CaMnFeC2 (Fdd2)

CaMnFeC2 was derived from CaFe2C2 (Fddd; itself a constructed crystal) by replacing 50% of the Fe by Mn in an ordered pattern.

How was it computed?
Structure relaxed by PBEsol in the program VASP. Also run on that structure: TM (VASP). Relaxed separately: the machine-learned potential PET-OMat-S.

Computing times, on virtual CPUs of a shared Intel Xeon server
Method | k-points | One run
PBEsol (VASP) | 7×7×7 | not given
r2SCAN (VASP) | 7×7×7 | not given
TM (VASP) | 7×7×7 | not given
PET-OMat-S | n/a | under 1 s on 1 CPU
PBEsol+DMFT (w2dynamics) | 8×8×8 | 16 min on 8 CPUs
One run is the wall time to compute the 10-atom cell from scratch, at fixed geometry with those k-points, plus any analysis of its bands, orbitals and charges, which differs between methods. DMFT's k-points and times are for primitive cells, which can have fewer atoms, and one run covers its bands and all the iterations of its loop.

The formation energy's elemental references include diamond-cubic C and antiferromagnetic fcc Mn. TM is Tao and Mo's meta-GGA, which comes from an expansion of the density matrix. The density of states is a broadened average over interpolated bands, and can be 20% or more from the value at the Fermi level itself. The spins were started parallel, and another order may lie lower.

Where are the atoms?
The crystal is orthorhombic, Fdd2 (No. 43), with a = 5.874 Å, b = 8.280 Å, c = 9.095 Å. Its sites are C 16b (0.250, 0.067, 0.249); Ca 8a (0, 0, 0.503); Mn 8a (0, 0, 0.132); Fe 8a (0, 0, 0.866).

What is known of its stability?
At 0 K, PET-OMat-S finds no imaginary vibration in a supercell of 80 atoms.

What does the calculation predict?
Property | Method and value
Formation energy (eV/atom) | PBEsol gives −0.225, PET-OMat-S gives −0.176
Spin moment per atom (μB) | PBEsol gives 0.05, TM gives 0.14
Volume per atom (Å³) | PBEsol gives 11.06, PET-OMat-S gives 11.41
Bulk modulus (GPa) | PET-OMat-S gives 186
Density of states within 0.4 eV of E_F (states/eV per atom) | PBEsol gives 0.69, TM gives 0.54

It has no band gap in PBEsol, and the states at the Fermi level are mainly Mn d and Fe d. The hybrid HSE06 in the program VASP has no result, as it failed a test of convergence. Dynamical mean-field theory (PBEsol+DMFT in w2dynamics; U = 6.6 eV and J = 0.82 eV on Fe d; U = 6 eV and J = 0.76 eV on Mn d) describes the paramagnet at 600 K. Such results depend on U and J. The paramagnet is a Fermi liquid. It has a mass enhancement of 1.5 and no large unscreened d moment.